Relaxed structures: Cmcm ZrGe2(010) on Fm-3m CaSe(100)

5 cells of ZrGe2(010) on 4 of CaSe(100), with [201] along [011]; the film is strained by −0.5% and −1.7% in the plane and +1.0% along its normal. The learned potential PET-MAD placed the film on the substrate, for up to three pairs of terminations. DFT then relaxed up to 6 Å on each side of the interface, with the rest of the substrate held and the rest of the film rigid, and the same atoms of each slab alone.

The interface (28 Ca, 40 Ge, 28 Se and 20 Zr atoms), relaxed in r2SCAN+rVV10:
116
Lattice="8.3727 0 0 0 8.3727 0 0 0 48" pbc="T T F"
Se 2.094 2.092 7.109
Se 6.28 2.092 7.109
Se 2.094 6.279 7.109
Se 6.28 6.279 7.109
Ca 0.001 4.185 7.221
Ca 4.187 4.185 7.221
Ca 0.001 8.372 7.221
Ca 4.187 8.372 7.221
Se 4.185 -0.001 10.115
Se 8.371 -0.001 10.115
Ca 2.094 2.093 10.074
Ca 6.28 2.093 10.074
Se 4.185 4.186 10.115
Se 8.371 4.186 10.115
Ca 2.094 6.279 10.074
Ca 6.28 6.279 10.074
Ca 0 0 13.053
Ca 4.186 0 13.053
Se 2.093 2.093 13.053
Se 6.279 2.093 13.053
Ca 0 4.186 13.053
Ca 4.186 4.186 13.053
Se 2.093 6.279 13.053
Se 6.279 6.279 13.053
Se 0 0 16.013
Se 4.186 0 16.013
Ca 2.093 2.093 16.013
Ca 6.279 2.093 16.013
Se 0 4.186 16.013
Se 4.186 4.186 16.013
Ca 2.093 6.279 16.013
Ca 6.279 6.279 16.013
Ca 0 0 18.974
Ca 4.186 0 18.974
Se 2.093 2.093 18.974
Se 6.279 2.093 18.974
Ca 0 4.186 18.974
Ca 4.186 4.186 18.974
Se 2.093 6.279 18.974
Se 6.279 6.279 18.974
Se 4.185 0.002 21.936
Se 8.371 0.001 21.927
Ca 2.093 2.086 21.913
Ca 6.27 2.093 21.914
Se 4.184 4.188 21.929
Se 8.372 4.188 21.904
Ca 2.099 6.283 21.915
Ca 6.276 6.289 21.915
Ca 8.369 4.189 24.832
Ca 4.184 0.003 24.927
Ca 8.369 0.004 24.86
Se 2.087 2.105 24.886
Se 6.287 2.1 24.883
Ca 4.184 4.191 24.861
Se 2.08 6.281 24.886
Se 6.28 6.273 24.888
Ge 1.728 0.884 27.415
Ge 5.05 2.473 27.432
Ge 3.32 5.929 27.429
Ge 6.644 7.52 27.43
Ge 0 4.201 27.755
Zr 7.535 1.698 28.178
Zr 2.502 3.367 28.183
Zr 5.87 5.034 28.179
Zr 0.837 6.704 28.178
Zr 4.185 0.014 28.306
Ge -0.001 0.015 30.359
Ge 5.87 0.858 30.401
Ge 3.34 1.698 30.398
Ge 0.837 2.511 30.385
Ge 6.682 3.362 30.381
Ge 4.186 4.201 30.369
Ge 1.689 5.04 30.382
Ge 7.535 5.89 30.385
Ge 5.031 6.703 30.397
Ge 2.501 7.543 30.401
Zr 1.674 0.851 32.577
Zr 5.023 2.526 32.577
Zr -0.001 4.2 32.577
Zr 3.348 5.875 32.577
Zr 6.697 7.55 32.577
Ge 4.185 0.012 33.329
Ge 7.534 1.687 33.329
Ge 2.511 3.361 33.329
Ge 5.86 5.036 33.329
Ge 0.836 6.71 33.329
Ge 0.002 0.015 35.079
Ge 3.351 1.689 35.079
Ge 6.7 3.364 35.079
Ge 1.677 5.038 35.079
Ge 5.026 6.713 35.079
Zr 5.863 0.852 35.832
Zr 0.839 2.526 35.832
Zr 4.188 4.201 35.832
Zr 7.537 5.875 35.832
Zr 2.514 7.55 35.832
Ge 4.188 0.018 38.031
Ge 1.676 0.851 38.032
Ge 7.537 1.692 38.031
Ge 5.025 2.526 38.032
Ge 2.513 3.367 38.031
Ge 0.002 4.2 38.032
Ge 5.862 5.041 38.031
Ge 3.351 5.875 38.032
Ge 0.838 6.716 38.031
Ge 6.7 7.55 38.032
Zr 8.37 0.016 40.2
Zr 3.347 1.691 40.2
Zr 6.696 3.365 40.2
Zr 1.672 5.04 40.2
Zr 5.021 6.714 40.2
Ge 5.862 0.853 40.942
Ge 0.838 2.528 40.942
Ge 4.187 4.202 40.942
Ge 7.536 5.877 40.942
Ge 2.512 7.551 40.942

The strained slab of Cmcm ZrGe2(010) alone (40 Ge and 20 Zr atoms), relaxed in r2SCAN+rVV10:
60
Lattice="8.3727 0 0 0 8.3727 0 0 0 26.88" pbc="T T F"
Ge 1.677 0.849 6.872
Ge 5.027 2.522 6.874
Ge 0.003 4.197 6.871
Ge 3.35 5.872 6.876
Ge 6.7 7.545 6.872
Zr 4.189 0.011 7.509
Zr 7.539 1.685 7.511
Zr 2.515 3.358 7.512
Zr 5.862 5.035 7.512
Zr 0.839 6.709 7.51
Ge 0.003 0.011 9.689
Ge 5.864 0.848 9.691
Ge 3.353 1.687 9.688
Ge 0.841 2.523 9.691
Ge 6.702 3.359 9.688
Ge 4.189 4.197 9.691
Ge 1.677 5.035 9.688
Ge 7.538 5.871 9.692
Ge 5.026 6.708 9.688
Ge 2.515 7.547 9.691
Zr 1.677 0.848 11.876
Zr 5.026 2.523 11.876
Zr 0.002 4.197 11.876
Zr 3.351 5.872 11.876
Zr 6.7 7.546 11.876
Ge 4.188 0.009 12.628
Ge 7.537 1.684 12.628
Ge 2.514 3.358 12.628
Ge 5.863 5.033 12.628
Ge 0.839 6.707 12.628
Ge 0.005 0.011 14.379
Ge 3.354 1.686 14.379
Ge 6.703 3.361 14.379
Ge 1.68 5.035 14.379
Ge 5.029 6.71 14.379
Zr 5.866 0.849 15.131
Zr 0.842 2.523 15.131
Zr 4.191 4.197 15.131
Zr 7.54 5.872 15.131
Zr 2.517 7.547 15.131
Ge 4.191 0.014 17.33
Ge 1.679 0.848 17.331
Ge 7.54 1.689 17.33
Ge 5.028 2.523 17.331
Ge 2.516 3.363 17.33
Ge 0.004 4.197 17.331
Ge 5.865 5.038 17.33
Ge 3.354 5.872 17.331
Ge 0.841 6.713 17.33
Ge 6.703 7.546 17.331
Zr 0.001 0.013 19.499
Zr 3.35 1.688 19.499
Zr 6.699 3.362 19.499
Zr 1.675 5.037 19.499
Zr 5.024 6.711 19.499
Ge 5.864 0.85 20.241
Ge 0.841 2.525 20.241
Ge 4.19 4.199 20.241
Ge 7.539 5.874 20.241
Ge 2.515 7.548 20.241

The interface (28 Ca, 40 Ge, 28 Se and 20 Zr atoms), relaxed in r2SCAN+rVV10:
116
Lattice="8.3727 0 0 0 8.3727 0 0 0 48" pbc="T T F"
Se 2.094 2.092 7.193
Se 6.28 2.092 7.193
Se 2.094 6.279 7.193
Se 6.28 6.279 7.193
Ca 0.001 4.185 7.305
Ca 4.187 4.185 7.305
Ca 0.001 8.372 7.305
Ca 4.187 8.372 7.305
Se 4.185 -0.001 10.2
Se 8.371 -0.001 10.2
Ca 2.094 2.093 10.159
Ca 6.28 2.093 10.159
Se 4.185 4.186 10.2
Se 8.371 4.186 10.2
Ca 2.094 6.279 10.159
Ca 6.28 6.279 10.159
Ca 0 0 13.138
Ca 4.186 0 13.138
Se 2.093 2.093 13.138
Se 6.279 2.093 13.138
Ca 0 4.186 13.138
Ca 4.186 4.186 13.138
Se 2.093 6.279 13.138
Se 6.279 6.279 13.138
Se 0 0 16.098
Se 4.186 0 16.098
Ca 2.093 2.093 16.098
Ca 6.279 2.093 16.098
Se 0 4.186 16.098
Se 4.186 4.186 16.098
Ca 2.093 6.279 16.098
Ca 6.279 6.279 16.098
Ca 0 0 19.058
Ca 4.186 0 19.058
Se 2.093 2.093 19.058
Se 6.279 2.093 19.058
Ca 0 4.186 19.058
Ca 4.186 4.186 19.058
Se 2.093 6.279 19.058
Se 6.279 6.279 19.058
Ca 2.096 2.093 21.862
Se 4.205 4.199 22.026
Se 8.361 4.2 22.029
Ca 6.282 6.28 22.025
Se 4.203 8.359 22.028
Se 8.36 8.36 22.026
Ca 6.282 2.093 22.062
Ca 2.096 6.279 22.067
Se 2.098 2.095 24.557
Ca 8.325 0.069 25
Ca 4.246 4.117 24.999
Ca 0.087 4.232 25.011
Se 6.284 6.28 24.979
Ca 4.109 8.329 25.01
Se 2.099 6.28 25.334
Se 6.285 2.092 25.356
Ge 2.103 2.09 27.151
Zr 6.288 6.278 27.789
Zr 4.65 1.337 28.044
Zr 7.929 2.845 28.045
Zr 2.845 4.636 28.008
Zr 1.36 7.917 28.006
Ge 7.188 0.347 28.333
Ge 5.39 3.835 28.328
Ge 0.339 5.402 28.329
Ge 3.865 7.152 28.34
Ge 2.894 0.505 30.059
Ge 1.311 3.679 30.06
Ge 4.636 5.457 30.197
Ge 7.945 7.096 30.196
Ge 6.289 2.092 30.253
Zr 0.405 1.234 31.013
Zr 3.801 2.948 31.013
Zr 7.148 4.604 30.996
Zr 2.104 6.278 31.007
Zr 5.431 7.952 30.996
Ge 7.127 0.417 33.169
Ge 4.614 1.252 33.172
Ge 2.104 2.092 33.169
Ge 7.963 2.927 33.172
Ge 5.453 3.766 33.169
Ge 2.939 4.601 33.172
Ge 0.429 5.441 33.169
Ge 6.288 6.276 33.172
Ge 3.778 7.115 33.169
Ge 1.265 7.951 33.172
Zr 2.94 0.418 35.365
Zr 6.289 2.092 35.365
Zr 1.265 3.767 35.365
Zr 4.614 5.441 35.365
Zr 7.963 7.116 35.365
Ge 0.427 1.253 36.117
Ge 3.776 2.928 36.117
Ge 7.126 4.602 36.117
Ge 2.102 6.277 36.117
Ge 5.451 7.952 36.117
Ge 4.614 1.252 37.952
Ge 7.963 2.927 37.952
Ge 2.939 4.601 37.952
Ge 6.288 6.276 37.952
Ge 1.265 7.95 37.952
Zr 7.126 0.415 38.496
Zr 2.103 2.089 38.496
Zr 5.452 3.764 38.496
Zr 0.428 5.438 38.496
Zr 3.777 7.113 38.496
Ge 2.94 0.422 40.809
Ge 0.428 1.256 40.796
Ge 6.289 2.097 40.809
Ge 3.777 2.93 40.796
Ge 1.265 3.772 40.809
Ge 7.126 4.605 40.796
Ge 4.614 5.446 40.809
Ge 2.102 6.279 40.796
Ge 7.963 7.121 40.809
Ge 5.451 7.954 40.796

The strained slab of Cmcm ZrGe2(010) alone (40 Ge and 20 Zr atoms), relaxed in r2SCAN+rVV10:
60
Lattice="8.3727 0 0 0 8.3727 0 0 0 25.92" pbc="T T F"
Ge 7.135 0.412 6.527
Ge 2.111 2.087 6.528
Ge 5.46 3.761 6.527
Ge 0.436 5.436 6.527
Ge 3.785 7.11 6.527
Zr 4.623 1.25 6.577
Zr 7.972 2.924 6.577
Zr 2.948 4.599 6.577
Zr 6.297 6.273 6.577
Zr 1.274 7.948 6.577
Ge 2.947 0.415 8.675
Ge 6.296 2.09 8.675
Ge 1.272 3.764 8.675
Ge 4.621 5.439 8.675
Ge 7.97 7.113 8.675
Zr 0.435 1.253 9.522
Zr 3.784 2.927 9.522
Zr 7.133 4.602 9.522
Zr 2.109 6.276 9.522
Zr 5.458 7.951 9.522
Ge 7.133 0.416 11.691
Ge 4.62 1.251 11.693
Ge 2.11 2.091 11.691
Ge 7.969 2.926 11.693
Ge 5.459 3.765 11.691
Ge 2.945 4.6 11.693
Ge 0.435 5.44 11.691
Ge 6.294 6.275 11.693
Ge 3.784 7.114 11.691
Ge 1.27 7.949 11.693
Zr 2.946 0.417 13.886
Zr 6.295 2.091 13.886
Zr 1.271 3.766 13.886
Zr 4.62 5.44 13.886
Zr 7.969 7.115 13.886
Ge 0.433 1.252 14.639
Ge 3.782 2.927 14.639
Ge 7.131 4.601 14.639
Ge 2.108 6.276 14.639
Ge 5.457 7.95 14.639
Ge 4.62 1.251 16.474
Ge 7.969 2.926 16.474
Ge 2.945 4.6 16.474
Ge 6.294 6.275 16.474
Ge 1.27 7.949 16.474
Zr 7.132 0.413 17.017
Zr 2.108 2.088 17.017
Zr 5.458 3.763 17.017
Zr 0.434 5.437 17.017
Zr 3.783 7.112 17.017
Ge 2.946 0.421 19.331
Ge 0.433 1.255 19.317
Ge 6.295 2.096 19.331
Ge 3.782 2.929 19.317
Ge 1.271 3.77 19.331
Ge 7.132 4.604 19.317
Ge 4.62 5.445 19.331
Ge 2.108 6.278 19.317
Ge 7.969 7.119 19.331
Ge 5.457 7.953 19.317

The interface (28 Ca, 40 Ge, 28 Se and 20 Zr atoms), relaxed in r2SCAN+rVV10:
116
Lattice="8.3727 0 0 0 8.3727 0 0 0 48" pbc="T T F"
Se 2.094 2.092 7.215
Se 6.28 2.092 7.215
Se 2.094 6.279 7.215
Se 6.28 6.279 7.215
Ca 0.001 4.185 7.327
Ca 4.187 4.185 7.327
Ca 0.001 8.372 7.327
Ca 4.187 8.372 7.327
Se 4.185 -0.001 10.222
Se 8.371 -0.001 10.222
Ca 2.094 2.093 10.18
Ca 6.28 2.093 10.18
Se 4.185 4.186 10.222
Se 8.371 4.186 10.222
Ca 2.094 6.279 10.18
Ca 6.28 6.279 10.18
Ca 0 0 13.159
Ca 4.186 0 13.159
Se 2.093 2.093 13.159
Se 6.279 2.093 13.159
Ca 0 4.186 13.159
Ca 4.186 4.186 13.159
Se 2.093 6.279 13.159
Se 6.279 6.279 13.159
Se 0 0 16.119
Se 4.186 0 16.119
Ca 2.093 2.093 16.119
Ca 6.279 2.093 16.119
Se 0 4.186 16.119
Se 4.186 4.186 16.119
Ca 2.093 6.279 16.119
Ca 6.279 6.279 16.119
Ca 0 0 19.08
Ca 4.186 0 19.08
Se 2.093 2.093 19.08
Se 6.279 2.093 19.08
Ca 0 4.186 19.08
Ca 4.186 4.186 19.08
Se 2.093 6.279 19.08
Se 6.279 6.279 19.08
Se 4.171 0.006 22.032
Ca 2.082 2.106 22.01
Ca 6.277 2.097 22.003
Se 4.181 4.197 22.041
Se 8.361 4.205 22.047
Ca 2.088 6.283 22.007
Ca 6.267 6.29 22.027
Se 8.371 8.37 22.044
Se 2.078 2.134 24.828
Se 6.232 6.313 24.876
Ca 4.157 0.042 25.005
Ca 8.349 0.03 25.039
Se 6.264 2.1 25.036
Ca 4.175 4.196 25.036
Ca 8.347 4.214 25.045
Se 2.078 6.314 25.174
Ge 6.396 1.954 27.714
Ge 2.212 6.03 27.803
Ge 0.522 1.123 28.036
Ge 7.246 4.437 28.043
Ge 8.017 6.951 28.044
Ge 3.108 0.326 28.109
Ge 4.657 5.253 28.09
Ge 3.885 2.778 28.223
Ge 1.406 3.601 28.215
Ge 5.548 7.9 28.17
Zr 1.359 7.807 30.239
Zr 6.377 6.088 30.265
Zr 4.672 1.058 30.437
Zr 8.102 2.784 30.352
Zr 3.071 4.38 30.45
Ge 7.217 0.247 30.968
Ge 2.185 1.897 31.041
Ge 5.583 3.569 30.999
Ge 0.55 5.301 30.971
Ge 3.852 6.911 30.995
Ge 3.043 0.239 32.782
Ge 6.392 1.914 32.782
Ge 1.368 3.588 32.782
Ge 4.718 5.263 32.782
Ge 8.066 6.937 32.782
Zr 0.531 1.076 33.535
Zr 3.88 2.751 33.535
Zr 7.229 4.425 33.535
Zr 2.205 6.1 33.535
Zr 5.555 7.774 33.535
Ge 7.228 0.238 35.727
Ge 4.714 1.073 35.729
Ge 2.204 1.913 35.727
Ge 8.063 2.748 35.729
Ge 5.553 3.587 35.727
Ge 3.039 4.422 35.729
Ge 0.53 5.262 35.727
Ge 6.389 6.097 35.729
Ge 3.879 6.936 35.727
Ge 1.365 7.771 35.729
Zr 3.04 0.239 37.9
Zr 6.389 1.914 37.9
Zr 1.365 3.588 37.9
Zr 4.715 5.263 37.9
Zr 8.064 6.937 37.9
Ge 0.528 1.076 38.713
Ge 3.878 2.75 38.713
Ge 7.227 4.425 38.713
Ge 2.203 6.099 38.713
Ge 5.552 7.774 38.713
Zr 7.229 0.236 40.753
Ge 4.717 1.073 40.83
Zr 2.205 1.911 40.753
Ge 8.066 2.748 40.83
Zr 5.554 3.585 40.753
Ge 3.043 4.422 40.83
Zr 0.53 5.26 40.753
Ge 6.392 6.097 40.83
Zr 3.88 6.934 40.753
Ge 1.368 7.771 40.83

The strained slab of Cmcm ZrGe2(010) alone (40 Ge and 20 Zr atoms), relaxed in r2SCAN+rVV10:
60
Lattice="8.3727 0 0 0 8.3727 0 0 0 25.92" pbc="T T F"
Ge 7.288 4.317 5.963
Ge 5.512 7.849 6.006
Ge 3.768 2.934 6.112
Ge 2.987 0.241 6.696
Ge 6.359 1.979 6.688
Ge 1.338 3.628 6.689
Ge 4.738 5.261 6.716
Ge 2.132 6.213 6.744
Ge 8.063 6.974 6.688
Ge 0.554 1.008 6.757
Zr 4.7 1.104 8.797
Zr 6.367 6.144 8.818
Zr 8.061 2.767 8.877
Zr 3.009 4.459 8.879
Zr 1.349 7.8 9.013
Ge 7.191 0.268 9.508
Ge 2.203 1.951 9.502
Ge 5.537 3.619 9.452
Ge 0.49 5.281 9.485
Ge 3.877 6.969 9.502
Ge 3.022 0.27 11.284
Ge 6.371 1.944 11.284
Ge 1.347 3.619 11.284
Ge 4.696 5.293 11.284
Ge 8.045 6.968 11.284
Zr 0.51 1.107 12.036
Zr 3.859 2.781 12.036
Zr 7.208 4.456 12.036
Zr 2.184 6.13 12.036
Zr 5.533 7.805 12.036
Ge 7.207 0.269 14.228
Ge 4.693 1.104 14.231
Ge 2.183 1.943 14.228
Ge 8.042 2.778 14.231
Ge 5.532 3.618 14.228
Ge 3.018 4.453 14.231
Ge 0.508 5.292 14.228
Ge 6.367 6.127 14.231
Ge 3.857 6.967 14.228
Ge 1.344 7.802 14.231
Zr 3.019 0.27 16.402
Zr 6.368 1.944 16.402
Zr 1.344 3.619 16.402
Zr 4.693 5.293 16.402
Zr 8.042 6.968 16.402
Ge 0.507 1.106 17.215
Ge 3.856 2.781 17.215
Ge 7.205 4.455 17.215
Ge 2.182 6.13 17.215
Ge 5.531 7.804 17.215
Zr 7.207 0.267 19.255
Ge 4.696 1.103 19.332
Zr 2.184 1.941 19.255
Ge 8.045 2.778 19.332
Zr 5.533 3.616 19.255
Ge 3.021 4.452 19.332
Zr 0.509 5.29 19.255
Ge 6.37 6.127 19.332
Zr 3.858 6.965 19.255
Ge 1.347 7.802 19.332
